Relaxed crystal structures

Bi2S2ICl (Pmm2), relaxed in HSE06+D3:
{"group": "Pmm2", "cell": {"a": 4.108, "b": 5.489, "c": 7.963}, "sites": [["Bi", "1a", 0, 0, 0], ["Bi", "1d", 0.5, 0.5, 0.2914], ["S", "1b", 0, 0.5, 0.0565], ["S", "1c", 0.5, 0, 0.2346], ["I", "1b", 0, 0.5, 0.573], ["Cl", "1c", 0.5, 0, 0.7692]]}

BiSBr (Pmmn), relaxed in HSE06+D3:
{"group": "Pmmn", "origin": 2, "cell": {"a": 4.09, "b": 5.499, "c": 7.751}, "sites": [["Bi", "2b", 0.25, 0.75, 0.1502], ["S", "2a", 0.25, 0.25, 0.0915], ["Br", "2a", 0.25, 0.25, 0.5896]]}

BiSCl (Pmmn), relaxed in HSE06+D3:
{"group": "Pmmn", "origin": 2, "cell": {"a": 4.07, "b": 5.425, "c": 7.24}, "sites": [["Bi", "2b", 0.25, 0.75, 0.1745], ["S", "2a", 0.25, 0.25, 0.0833], ["Cl", "2a", 0.25, 0.25, 0.5694]]}

BiSI (Pmmn), relaxed in HSE06+D3:
{"group": "Pmmn", "origin": 2, "cell": {"a": 4.178, "b": 5.508, "c": 8.561}, "sites": [["Bi", "2b", 0.25, 0.75, 0.1261], ["S", "2a", 0.25, 0.25, 0.091], ["I", "2a", 0.25, 0.25, 0.6135]]}

Bi2S2IBr (P21/m), relaxed in HSE06+D3:
{"group": "P2_1/m", "cell": {"a": 8.274, "b": 5.513, "c": 8.185, "beta": 89.45}, "sites": [["Bi", "2e", 0.3749, 0.25, 0.8661], ["Bi", "2e", 0.8776, 0.25, 0.864], ["S", "2e", 0.128, 0.25, 0.0958], ["S", "2e", 0.6186, 0.25, 0.0916], ["I", "2e", 0.6348, 0.25, 0.5925], ["Br", "2e", 0.1212, 0.25, 0.619]]}

BiOBr (P4/nmm), relaxed in HSE06+D3:
{"group": "P4/nmm", "origin": 2, "cell": {"a": 3.887, "c": 7.928}, "sites": [["Bi", "2c", 0.25, 0.25, 0.1562], ["O", "2a", 0.75, 0.25, 0], ["Br", "2c", 0.25, 0.25, 0.6522]]}

Bi2S2IBr (Pmm2), relaxed in HSE06+D3:
{"group": "Pmm2", "cell": {"a": 4.13, "b": 5.504, "c": 8.196}, "sites": [["Bi", "1a", 0, 0, 0], ["Bi", "1d", 0.5, 0.5, 0.2757], ["S", "1b", 0, 0.5, 0.048], ["S", "1c", 0.5, 0, 0.2267], ["I", "1b", 0, 0.5, 0.5486], ["Br", "1c", 0.5, 0, 0.7545]]}

BiSI (P3m1), relaxed in HSE06+D3:
{"group": "P3m1", "cell": {"a": 4.088, "c": 6.364}, "sites": [["Bi", "1a", 0, 0, 0], ["S", "1c", "2/3", "1/3", 0.7895], ["I", "1b", "1/3", "2/3", 0.337]]}

Bi2S2IBr (P2/c), relaxed in HSE06+D3:
{"group": "P2/c", "cell": {"a": 6.863, "b": 8.27, "c": 6.902, "beta": 106.34}, "sites": [["Bi", "4g", 0.7479, 0.1361, 0.4982], ["S", "2e", 0, 0.0861, 0.25], ["S", "2f", 0.5, 0.9074, 0.25], ["I", "2e", 0, 0.5951, 0.25], ["Br", "2f", 0.5, 0.3819, 0.25]]}
